Relaxed structures from a DFT study of the etch step (*Si)SiF3 + HCl(g) → *SiH + SiClF3(g) (HCl breaking the last Si-Si back bond; once the site has reacted with 2 HF) on Si(100)-(2×1), with one H on each dimer atom

They can include metastable forms and reference structures, such as a clean host or a free molecule. Learned potentials proposed many of the starting structures, and made any amorphous part.

A slab (1 Cl, 3 F, 26 H and 56 Si atoms), relaxed in r2SCAN+rVV10 with the first 32 atoms held:
86
Lattice="10.8715 0 0 0 10.8715 0 0 0 25" pbc="T T F"
H 0.806 0.806 6.005
H 6.239 0.804 6
H 1.912 1.912 6.005
H 7.35 1.914 6
H 3.524 3.524 6.005
H 8.957 3.522 6
H 4.63 4.63 6.005
H 10.068 4.632 6
H 0.804 6.239 6
H 6.242 6.242 6.005
H 7.348 7.348 6.005
H 1.914 7.35 6
H 3.522 8.957 6
H 8.959 8.959 6.005
H 4.632 10.068 6
H 10.066 10.066 6.005
Si 0 0 6.928
Si 5.436 0 6.928
Si 2.718 2.718 6.928
Si 8.154 2.718 6.928
Si 0 5.436 6.928
Si 5.436 5.436 6.928
Si 2.718 8.154 6.928
Si 8.154 8.154 6.928
Si 4.077 1.359 8.287
Si 9.513 1.359 8.287
Si 1.359 4.077 8.287
Si 6.795 4.077 8.287
Si 4.077 6.795 8.287
Si 9.513 6.795 8.287
Si 1.359 9.513 8.287
Si 6.795 9.513 8.287
Si 8.13 0.025 9.639
Si 5.454 2.691 9.645
Si 10.87 2.734 9.65
Si 8.172 5.415 9.624
Si 2.694 5.457 9.645
Si 0.025 8.123 9.64
Si 5.414 8.166 9.642
Si 2.728 0.006 9.664
Si 4.088 4.091 10.924
Si 6.81 6.788 10.916
Si 9.525 9.52 10.901
Si 1.395 1.421 11.001
Si 9.497 4.066 11.036
Si 6.787 1.352 11.079
Si 1.348 6.775 11.086
Si 4.058 9.498 11.059
Si 5.478 5.403 12.235
Si 8.154 8.17 12.217
Si 0.013 10.865 12.228
Si 2.783 2.81 12.362
Si 8.171 2.716 12.452
Si 10.8 5.429 12.453
Si 2.706 8.142 12.471
Si 5.411 10.848 12.451
Si 9.54 1.228 13.694
Si 6.769 4.126 13.734
Si 4.216 6.748 13.653
Si 9.414 6.888 13.716
Si 6.844 9.427 13.701
Si 1.271 9.563 13.724
Si 4.039 1.403 13.756
Si 1.271 3.985 13.771
H 3.535 5.695 14.459
Si 2.218 0.466 14.932
Si 0.45 2.091 14.917
Si 7.648 5.953 14.947
Si 5.946 7.649 14.939
Si 10.332 8.673 14.946
Si 8.612 10.345 14.928
Si 5.458 2.717 15.083
Si 1.538 5.206 15.736
F 1.805 6.772 15.7
H 6.374 1.803 15.821
H 4.681 3.507 16.073
H 2.562 0.106 16.338
H 0.128 2.44 16.328
H 8.031 5.632 16.348
H 5.54 8.037 16.32
H 8.243 10.741 16.317
F 0.093 5.138 16.427
H 10.656 8.327 16.357
F 2.536 4.606 16.803
H 9.464 3.936 17.416
Cl 8.556 3.122 17.822

A slab (26 H and 55 Si atoms), relaxed in r2SCAN+rVV10 with the first 32 atoms held:
81
Lattice="10.8715 0 0 0 10.8715 0 0 0 25" pbc="T T F"
H 0.806 0.806 6.006
H 6.239 0.804 6
H 1.912 1.912 6.006
H 7.35 1.914 6
H 3.524 3.524 6.006
H 8.957 3.522 6
H 4.63 4.63 6.006
H 10.068 4.632 6
H 0.804 6.239 6
H 6.242 6.242 6.006
H 7.348 7.348 6.006
H 1.914 7.35 6
H 3.522 8.957 6
H 8.959 8.959 6.006
H 4.632 10.068 6
H 10.066 10.066 6.006
Si 0 0 6.928
Si 5.436 0 6.928
Si 2.718 2.718 6.928
Si 8.154 2.718 6.928
Si 0 5.436 6.928
Si 5.436 5.436 6.928
Si 2.718 8.154 6.928
Si 8.154 8.154 6.928
Si 4.077 1.359 8.287
Si 9.513 1.359 8.287
Si 1.359 4.077 8.287
Si 6.795 4.077 8.287
Si 4.077 6.795 8.287
Si 9.513 6.795 8.287
Si 1.359 9.513 8.287
Si 6.795 9.513 8.287
Si 8.13 0.025 9.641
Si 5.456 2.698 9.647
Si 10.862 2.736 9.645
Si 8.161 5.419 9.643
Si 2.695 5.459 9.645
Si 0.03 8.124 9.641
Si 5.418 8.163 9.645
Si 2.735 10.865 9.643
Si 4.073 4.08 10.927
Si 9.516 9.509 10.902
Si 1.381 1.382 10.953
Si 9.508 4.076 11.05
Si 6.772 6.773 10.953
Si 4.078 9.517 11.05
Si 6.793 1.361 11.081
Si 1.364 6.79 11.089
Si 8.157 8.153 12.221
Si 0.001 10.868 12.22
Si 2.748 2.751 12.296
Si 5.403 5.406 12.295
Si 8.17 2.723 12.461
Si 10.844 5.427 12.459
Si 2.727 8.182 12.459
Si 5.43 10.855 12.461
Si 9.572 1.259 13.705
Si 4.021 1.401 13.738
Si 1.324 3.955 13.725
Si 6.753 4.133 13.738
Si 4.198 6.829 13.724
Si 9.437 6.871 13.709
Si 6.894 9.452 13.705
Si 1.282 9.588 13.709
H 2.119 4.739 14.703
H 3.413 6.033 14.7
Si 2.204 0.49 14.945
Si 0.463 2.154 14.945
Si 7.663 5.949 14.946
Si 5.998 7.69 14.945
Si 10.371 8.655 14.928
Si 8.668 10.357 14.932
Si 5.356 2.798 15.071
H 4.487 3.667 15.915
H 6.19 1.965 15.987
H 2.568 0.099 16.34
H 0.082 2.542 16.335
H 8.053 5.585 16.34
H 5.611 8.07 16.335
H 10.75 8.276 16.322
H 8.289 10.736 16.325

A slab (26 H and 55 Si atoms), relaxed in r2SCAN+rVV10 with the first 32 atoms held:
81
Lattice="10.8715 0 0 0 10.8715 0 0 0 25" pbc="T T F"
H 0.806 0.806 6.006
H 6.239 0.804 6
H 1.912 1.912 6.006
H 7.35 1.914 6
H 3.524 3.524 6.006
H 8.957 3.522 6
H 4.63 4.63 6.006
H 10.068 4.632 6
H 0.804 6.239 6
H 6.242 6.242 6.006
H 7.348 7.348 6.006
H 1.914 7.35 6
H 3.522 8.957 6
H 8.959 8.959 6.006
H 4.632 10.068 6
H 10.066 10.066 6.006
Si 0 0 6.928
Si 5.436 0 6.928
Si 2.718 2.718 6.928
Si 8.154 2.718 6.928
Si 0 5.436 6.928
Si 5.436 5.436 6.928
Si 2.718 8.154 6.928
Si 8.154 8.154 6.928
Si 4.077 1.359 8.287
Si 9.513 1.359 8.287
Si 1.359 4.077 8.287
Si 6.795 4.077 8.287
Si 4.077 6.795 8.287
Si 9.513 6.795 8.287
Si 1.359 9.513 8.287
Si 6.795 9.513 8.287
Si 8.13 0.025 9.641
Si 5.456 2.697 9.647
Si 10.863 2.736 9.645
Si 8.162 5.418 9.642
Si 2.695 5.459 9.644
Si 0.03 8.124 9.641
Si 5.419 8.164 9.644
Si 2.735 10.865 9.645
Si 4.075 4.082 10.927
Si 6.777 6.774 10.95
Si 9.517 9.51 10.902
Si 1.384 1.384 10.956
Si 9.508 4.074 11.049
Si 6.793 1.36 11.082
Si 1.363 6.79 11.088
Si 4.078 9.516 11.051
Si 8.158 8.153 12.221
Si 0.003 10.869 12.221
Si 2.751 2.755 12.3
Si 5.407 5.409 12.291
Si 8.169 2.723 12.462
Si 10.842 5.425 12.458
Si 2.727 8.18 12.459
Si 5.43 10.854 12.461
Si 9.571 1.255 13.704
Si 4.022 1.4 13.74
Si 1.32 3.955 13.727
Si 6.751 4.135 13.737
Si 4.199 6.827 13.722
Si 9.437 6.869 13.709
Si 6.892 9.449 13.707
Si 1.283 9.587 13.71
H 2.099 4.744 14.715
H 3.423 6.002 14.68
Si 2.204 0.489 14.947
Si 0.46 2.151 14.942
Si 7.663 5.949 14.946
Si 5.995 7.687 14.948
Si 10.371 8.653 14.929
Si 8.667 10.354 14.932
Si 5.369 2.787 15.073
H 6.225 1.939 15.955
H 4.515 3.634 15.955
H 2.567 0.1 16.342
H 0.079 2.537 16.333
H 8.053 5.584 16.34
H 5.608 8.069 16.337
H 10.751 8.272 16.321
H 8.29 10.735 16.326

A slab (26 H and 55 Si atoms), relaxed in r2SCAN+rVV10 with the first 32 atoms held:
81
Lattice="10.8715 0 0 0 10.8715 0 0 0 25" pbc="T T F"
H 0.806 0.806 6.005
H 6.239 0.804 6
H 1.912 1.912 6.005
H 7.35 1.914 6
H 3.524 3.524 6.005
H 8.957 3.522 6
H 4.63 4.63 6.005
H 10.068 4.632 6
H 0.804 6.239 6
H 6.242 6.242 6.005
H 7.348 7.348 6.005
H 1.914 7.35 6
H 3.522 8.957 6
H 8.959 8.959 6.005
H 4.632 10.068 6
H 10.066 10.066 6.005
Si 0 0 6.928
Si 5.436 0 6.928
Si 2.718 2.718 6.928
Si 8.154 2.718 6.928
Si 0 5.436 6.928
Si 5.436 5.436 6.928
Si 2.718 8.154 6.928
Si 8.154 8.154 6.928
Si 4.077 1.359 8.287
Si 9.513 1.359 8.287
Si 1.359 4.077 8.287
Si 6.795 4.077 8.287
Si 4.077 6.795 8.287
Si 9.513 6.795 8.287
Si 1.359 9.513 8.287
Si 6.795 9.513 8.287
Si 8.133 0.026 9.647
Si 5.472 2.688 9.645
Si 8.149 5.422 9.631
Si 2.692 5.461 9.645
Si 0.016 8.144 9.643
Si 5.417 8.165 9.647
Si 2.741 10.842 9.63
Si 10.868 2.741 9.658
Si 1.41 1.357 10.94
Si 4.099 4.088 10.906
Si 6.778 6.781 10.948
Si 9.521 9.532 10.934
Si 9.5 4.112 11.048
Si 6.813 1.365 11.101
Si 1.368 6.826 11.075
Si 4.082 9.517 11.058
Si 8.143 8.165 12.231
Si 0.011 0.021 12.266
Si 2.824 2.708 12.252
Si 5.414 5.407 12.282
Si 10.807 5.53 12.439
Si 8.199 2.728 12.491
H 0.109 2.831 12.51
Si 2.722 8.186 12.468
Si 5.438 10.85 12.468
Si 1.019 3.662 13.379
Si 6.752 4.132 13.733
Si 4.117 6.741 13.714
Si 9.41 6.906 13.742
Si 6.839 9.406 13.726
Si 1.28 9.586 13.74
Si 9.569 1.248 13.801
Si 4.044 1.394 13.756
H 3.259 5.85 14.558
Si 2.241 0.469 14.976
Si 7.636 5.944 14.956
Si 5.911 7.627 14.956
Si 10.354 8.67 14.966
Si 8.606 10.326 14.968
Si 0.496 2.126 15.072
Si 5.364 2.807 15.083
H 4.48 3.673 15.916
H 6.202 1.993 16.011
H 5.551 8.029 16.347
H 2.648 0.062 16.354
H 8.025 5.578 16.351
H 10.731 8.274 16.355
H 8.223 10.683 16.366
H 0.215 2.588 16.461

A molecule (1 Cl, 3 F and 1 Si atoms), relaxed in r2SCAN+rVV10:
5
pbc="F F F"
Si -0.067 0.022 -0.017
F -0.91 -1.174 -0.567
F -0.782 0.594 1.251
F -0.023 1.141 -1.107
Cl 1.783 -0.583 0.44
